Relaxed structures from a DFT study of C on B's site beside C on N's site in free-standing monolayer h-BN

They can include metastable forms and reference structures, such as a clean host or a free molecule. Learned potentials proposed many of the starting structures, and made any amorphous part.

A slab (B80C2N80, charge +1, net moment 1 μB), relaxed in rev-vdW-DF2:
162
Lattice="22.5838 0 0 -11.2919 19.5581 0 0 0 16" pbc="T T F"
N 10.038 5.795 7.949
N 12.546 5.795 7.948
B 11.292 6.519 7.946
N 11.292 7.968 7.948
B 2.504 0.016 8.042
B 5.017 0.002 8.02
B 7.528 -0.001 7.995
B 10.037 -0.001 7.978
B 12.547 -0.001 7.978
B 15.056 -0.001 7.994
B 17.567 0.002 8.019
B 20.08 0.016 8.042
N 5.031 1.448 8.018
N 7.533 1.448 7.989
N 10.038 1.447 7.97
N 12.545 1.447 7.97
N 15.051 1.448 7.988
N 17.553 1.448 8.016
N 2.538 1.451 8.044
N 20.046 1.451 8.043
B 1.296 2.173 8.049
B 3.791 2.179 8.029
B 6.285 2.175 7.999
B 8.788 2.174 7.974
B 11.292 2.172 7.964
B 13.796 2.174 7.973
B 16.299 2.175 7.997
B 18.793 2.179 8.027
B 21.287 2.173 8.048
N -1.266 3.618 8.04
N 1.266 3.618 8.041
N 3.773 3.623 8.021
N 6.279 3.622 7.991
N 8.785 3.621 7.965
N 11.292 3.621 7.955
N 13.799 3.621 7.964
N 16.305 3.622 7.989
N 18.811 3.623 8.019
B 0 4.336 8.037
B 7.534 4.347 7.973
B 10.039 4.347 7.955
B 12.545 4.347 7.954
B 15.05 4.347 7.971
B 2.517 4.351 8.027
B 5.029 4.351 8.001
B 17.555 4.351 7.999
B 20.066 4.351 8.025
N -2.514 5.795 8.013
N 0 5.784 8.023
N 2.514 5.795 8.015
N 5.023 5.796 7.992
N 7.53 5.796 7.966
N 15.053 5.796 7.964
N 17.561 5.796 7.99
B -1.258 6.517 8.013
B 1.258 6.517 8.014
B 3.768 6.521 7.999
B 6.277 6.522 7.975
B 8.785 6.52 7.955
B 13.798 6.52 7.954
B 16.307 6.522 7.974
B 18.816 6.521 7.997
N -3.766 7.968 7.989
N -1.255 7.964 8.002
N 1.255 7.964 8.002
N 3.766 7.968 7.99
N 6.275 7.969 7.971
N 8.783 7.968 7.955
N 13.8 7.968 7.954
N 16.309 7.969 7.97
B -5.021 8.694 7.978
B -2.51 8.692 7.993
B 0 8.69 7.998
B 2.51 8.692 7.993
B 5.021 8.694 7.98
B 7.529 8.692 7.964
B 10.037 8.692 7.953
B 12.547 8.692 7.953
B 15.054 8.692 7.963
N -5.02 10.142 7.978
N -2.51 10.14 7.987
N 0 10.138 7.991
N 2.51 10.14 7.988
N 5.02 10.142 7.979
N 7.529 10.141 7.969
N 10.037 10.141 7.962
N 12.546 10.141 7.962
N 15.055 10.141 7.968
B -6.274 10.866 7.976
B -3.765 10.865 7.983
B -1.256 10.865 7.988
B 1.256 10.865 7.988
B 3.765 10.865 7.984
B 6.274 10.866 7.977
B 8.783 10.863 7.971
B 11.292 10.861 7.968
B 13.801 10.863 7.97
N -6.276 12.316 7.985
N -3.766 12.315 7.985
N -1.255 12.314 7.986
N 1.255 12.314 7.986
N 3.766 12.315 7.986
N 6.276 12.316 7.986
N 8.783 12.313 7.985
N 11.292 12.313 7.984
N 13.801 12.313 7.984
B -5.02 13.039 7.989
B -2.51 13.038 7.986
B 0 13.037 7.986
B 2.51 13.038 7.987
B 5.02 13.039 7.989
B 7.529 13.037 7.992
B 10.036 13.031 7.993
B 12.548 13.031 7.993
B 15.054 13.037 7.991
N -7.533 14.491 8.005
N -5.023 14.489 7.996
N -2.512 14.488 7.989
N 0 14.487 7.985
N 2.512 14.488 7.989
N 5.023 14.489 7.997
N 7.533 14.491 8.005
N 10.038 14.485 8.011
N 12.546 14.485 8.01
B -6.276 15.212 8.006
B -3.766 15.211 7.994
B -1.256 15.212 7.987
B 1.256 15.212 7.987
B 3.766 15.211 7.994
B 6.276 15.212 8.006
B 8.786 15.21 8.016
B 11.292 15.193 8.019
B 13.798 15.21 8.015
N -8.794 16.668 8.029
N -6.282 16.664 8.014
N -3.769 16.662 7.998
N -1.256 16.661 7.986
N 1.256 16.661 7.986
N 3.769 16.662 7.997
N 6.282 16.664 8.014
N 8.794 16.668 8.029
N 11.292 16.651 8.034
B -7.533 17.384 8.026
B -5.021 17.386 8.007
B -2.51 17.385 7.99
B 0 17.384 7.983
B 2.51 17.385 7.99
B 5.021 17.386 8.007
B 7.533 17.384 8.026
B 10.049 17.369 8.038
B 12.535 17.369 8.038
N -10.087 18.839 8.046
N -7.549 18.836 8.032
N -5.026 18.834 8.008
N -2.512 18.833 7.987
N 0 18.833 7.979
N 2.512 18.833 7.987
N 5.026 18.834 8.008
N 7.549 18.836 8.031
N 10.087 18.839 8.046
C 11.292 19.534 8.05
C 0 1.379 8.054

A slab (B80C2N80), relaxed in rev-vdW-DF2:
162
Lattice="22.5838 0 0 -11.2919 19.5581 0 0 0 16" pbc="T T F"
C 0 0.001 8.007
B 2.498 0.013 8.005
B 5.013 -0.001 8.002
B 7.526 -0.001 7.998
B 10.037 -0.001 7.995
B 12.547 -0.001 7.996
B 15.057 -0.001 8
B 17.571 -0.001 8.004
B 20.086 0.013 8.007
C 0 1.378 8.007
N 2.538 1.448 8.006
N 5.03 1.446 8.003
N 7.533 1.447 7.999
N 10.039 1.447 7.996
N 12.545 1.447 7.997
N 15.051 1.447 8
N 17.553 1.446 8.004
N 20.046 1.448 8.006
B 1.284 2.165 8.005
B 3.784 2.175 8.004
B 6.282 2.173 8.001
B 8.786 2.172 7.998
B 11.292 2.172 7.997
B 13.798 2.172 7.998
B 16.302 2.173 8.001
B 18.8 2.175 8.004
B 21.299 2.165 8.005
N -1.265 3.619 8.003
N 1.265 3.619 8.003
N 3.772 3.623 8.003
N 6.278 3.621 8.001
N 8.785 3.621 7.999
N 11.292 3.621 7.998
N 13.799 3.621 7.999
N 16.306 3.621 8
N 18.812 3.623 8.002
B 0 4.333 8.002
B 2.512 4.346 8.002
B 5.023 4.347 8.001
B 7.531 4.347 8
B 10.038 4.346 7.999
B 12.546 4.346 7.999
B 15.053 4.347 7.999
B 17.561 4.347 8
B 20.072 4.346 8.001
N -2.512 5.796 7.998
N 0 5.788 7.999
N 2.512 5.796 8
N 5.022 5.796 8
N 7.53 5.795 8.001
N 10.038 5.795 8
N 12.546 5.795 8
N 15.054 5.795 7.999
N 17.562 5.796 7.998
B -3.765 6.519 7.997
B -1.254 6.515 7.997
B 1.254 6.515 7.998
B 3.765 6.519 7.999
B 6.275 6.52 8
B 8.783 6.52 8.001
B 11.292 6.519 8.001
B 13.8 6.52 7.999
B 16.309 6.52 7.998
N -3.765 7.969 7.994
N -1.255 7.966 7.994
N 1.255 7.966 7.996
N 3.765 7.969 7.998
N 6.274 7.969 8
N 8.783 7.969 8.002
N 11.292 7.969 8.002
N 13.801 7.969 8
N 16.309 7.969 7.997
B -5.019 8.693 7.995
B -2.509 8.691 7.993
B 0 8.69 7.995
B 2.509 8.691 7.996
B 5.019 8.693 7.999
B 7.528 8.693 8.002
B 10.037 8.692 8.003
B 12.546 8.692 8.002
B 15.055 8.693 7.998
N -5.02 10.143 7.994
N -2.51 10.141 7.992
N 0 10.14 7.994
N 2.51 10.141 7.996
N 5.02 10.143 7.999
N 7.528 10.142 8.003
N 10.037 10.142 8.005
N 12.546 10.142 8.003
N 15.055 10.142 7.999
B -6.274 10.867 7.997
B -3.764 10.866 7.993
B -1.255 10.865 7.993
B 1.255 10.865 7.995
B 3.764 10.866 7.997
B 6.274 10.867 8.001
B 8.783 10.865 8.005
B 11.292 10.865 8.005
B 13.801 10.865 8.002
N -6.275 12.317 7.997
N -3.765 12.315 7.993
N -1.255 12.314 7.993
N 1.255 12.314 7.995
N 3.765 12.315 7.997
N 6.275 12.317 8.002
N 8.783 12.315 8.006
N 11.292 12.314 8.007
N 13.801 12.315 8.003
B -7.529 13.041 8.001
B -5.02 13.04 7.995
B -2.51 13.039 7.993
B 0 13.038 7.994
B 2.51 13.039 7.996
B 5.02 13.04 8
B 7.529 13.041 8.005
B 10.037 13.037 8.007
B 12.547 13.037 8.005
N -7.532 14.492 8.002
N -5.021 14.489 7.996
N -2.511 14.488 7.993
N 0 14.487 7.994
N 2.511 14.488 7.996
N 5.021 14.489 8.001
N 7.532 14.492 8.006
N 10.037 14.487 8.008
N 12.546 14.487 8.006
B -8.786 15.216 8.004
B -6.276 15.214 7.999
B -3.765 15.212 7.994
B -1.255 15.211 7.993
B 1.255 15.211 7.995
B 3.765 15.212 7.998
B 6.276 15.214 8.004
B 8.786 15.216 8.007
B 11.292 15.204 8.007
N -8.792 16.669 8.005
N -6.279 16.663 8.001
N -3.766 16.661 7.995
N -1.255 16.66 7.993
N 1.255 16.66 7.994
N 3.766 16.661 7.999
N 6.279 16.663 8.004
N 8.792 16.669 8.007
N 11.292 16.653 8.006
B -7.533 17.388 8.003
B -5.021 17.385 7.999
B -2.51 17.384 7.994
B 0 17.384 7.994
B 2.51 17.384 7.997
B 5.021 17.385 8.002
B 7.532 17.388 8.006
B 10.05 17.383 8.007
B 12.533 17.383 8.006
N -10.08 18.84 8.006
N -7.543 18.833 8.004
N -5.023 18.833 8
N -2.511 18.832 7.995
N 0 18.832 7.994
N 2.511 18.832 7.997
N 5.023 18.833 8.002
N 7.543 18.833 8.006
N 10.08 18.84 8.007

A slab (B80C2N80, charge -1, net moment 1 μB), relaxed in rev-vdW-DF2:
162
Lattice="22.5838 0 0 -11.2919 19.5581 0 0 0 16" pbc="T T F"
C 0 -0.002 0.039
B 2.496 0.011 0.027
B 5.012 -0.001 0.031
B 7.526 -0.002 0.03
B 10.037 -0.002 0.027
B 12.547 -0.002 0.027
B 15.058 -0.002 0.03
B 17.572 -0.001 0.031
B 20.088 0.011 0.028
C 0 1.38 0.025
N 2.539 1.447 0.038
N 5.031 1.446 0.03
N 7.533 1.447 0.03
N 10.039 1.447 0.028
N 12.545 1.447 0.029
N 15.051 1.447 0.031
N 17.553 1.446 0.031
N 20.045 1.447 0.039
B 1.28 2.164 0.026
B 3.781 2.173 0.037
B 6.281 2.172 0.028
B 8.785 2.172 0.029
B 11.292 2.172 0.029
B 13.798 2.172 0.03
B 16.303 2.172 0.03
B 18.802 2.173 0.039
B 21.304 2.164 0.027
N -1.264 3.622 0.035
N 1.264 3.622 0.034
N 3.772 3.623 0.03
N 6.278 3.621 0.031
N 8.785 3.621 0.028
N 11.292 3.621 0.029
N 13.799 3.621 0.03
N 16.306 3.621 0.034
N 18.812 3.623 0.033
B -2.51 4.345 0.035
B 0 4.334 0.036
B 2.51 4.345 0.033
B 5.022 4.347 0.028
B 7.53 4.346 0.03
B 10.038 4.346 0.027
B 12.546 4.346 0.028
B 15.054 4.346 0.033
B 17.562 4.347 0.031
N -2.512 5.797 0.032
N 0 5.791 0.029
N 2.512 5.797 0.029
N 5.021 5.796 0.029
N 7.53 5.795 0.027
N 10.038 5.795 0.027
N 12.546 5.795 0.029
N 15.054 5.795 0.03
N 17.562 5.796 0.033
B -3.765 6.52 0.032
B -1.254 6.516 0.028
B 1.254 6.516 0.027
B 3.765 6.52 0.028
B 6.274 6.52 0.027
B 8.783 6.52 0.026
B 11.292 6.519 0.03
B 13.801 6.52 0.029
B 16.309 6.52 0.032
N -3.765 7.97 0.029
N -1.255 7.968 0.028
N 1.255 7.968 0.027
N 3.765 7.97 0.025
N 6.274 7.969 0.025
N 8.783 7.969 0.026
N 11.292 7.968 0.027
N 13.801 7.969 0.029
N 16.309 7.969 0.03
B -5.019 8.693 0.029
B -2.509 8.692 0.029
B 0 8.691 0.028
B 2.509 8.692 0.025
B 5.019 8.693 0.024
B 7.528 8.693 0.025
B 10.037 8.693 0.025
B 12.546 8.693 0.027
B 15.056 8.693 0.029
N -5.02 10.143 0.028
N -2.51 10.142 0.026
N 0 10.141 0.024
N 2.51 10.142 0.023
N 5.019 10.143 0.023
N 7.528 10.142 0.024
N 10.037 10.142 0.025
N 12.546 10.142 0.027
N 15.055 10.142 0.028
B -6.274 10.867 0.028
B -3.764 10.866 0.027
B -1.255 10.865 0.024
B 1.255 10.865 0.022
B 3.764 10.866 0.023
B 6.274 10.867 0.023
B 8.783 10.866 0.026
B 11.292 10.865 0.029
B 13.801 10.866 0.029
N -6.275 12.316 0.028
N -3.765 12.315 0.026
N -1.255 12.315 0.024
N 1.255 12.315 0.022
N 3.765 12.315 0.022
N 6.275 12.316 0.023
N 8.783 12.315 0.026
N 11.292 12.314 0.029
N 13.801 12.315 0.029
B -7.529 13.041 0.029
B -5.02 13.04 0.027
B -2.51 13.039 0.024
B 0 13.039 0.024
B 2.51 13.039 0.021
B 5.02 13.04 0.023
B 7.529 13.041 0.025
B 10.037 13.038 0.025
B 12.547 13.038 0.026
N -7.531 14.491 0.029
N -5.021 14.489 0.027
N -2.51 14.488 0.025
N 0 14.487 0.023
N 2.51 14.488 0.022
N 5.021 14.489 0.024
N 7.531 14.491 0.026
N 10.037 14.486 0.026
N 12.547 14.486 0.027
B -8.786 15.216 0.031
B -6.275 15.214 0.026
B -3.765 15.212 0.028
B -1.255 15.211 0.023
B 1.255 15.211 0.022
B 3.765 15.212 0.025
B 6.275 15.214 0.024
B 8.786 15.216 0.029
B 11.292 15.206 0.034
N -8.79 16.668 0.031
N -6.277 16.662 0.028
N -3.766 16.66 0.027
N -1.255 16.66 0.025
N 1.255 16.66 0.025
N 3.766 16.66 0.026
N 6.277 16.662 0.026
N 8.79 16.668 0.03
N 11.292 16.652 0.034
B -7.532 17.387 0.033
B -5.021 17.385 0.027
B -2.51 17.384 0.027
B 0 17.384 0.026
B 2.51 17.384 0.026
B 5.021 17.385 0.026
B 7.532 17.387 0.032
B 10.049 17.384 0.024
B 12.535 17.384 0.024
N -10.077 18.838 0.027
N -7.542 18.832 0.032
N -5.023 18.832 0.03
N -2.51 18.832 0.027
N 0 18.832 0.027
N 2.51 18.832 0.027
N 5.023 18.832 0.03
N 7.542 18.832 0.032
N 10.077 18.838 0.026
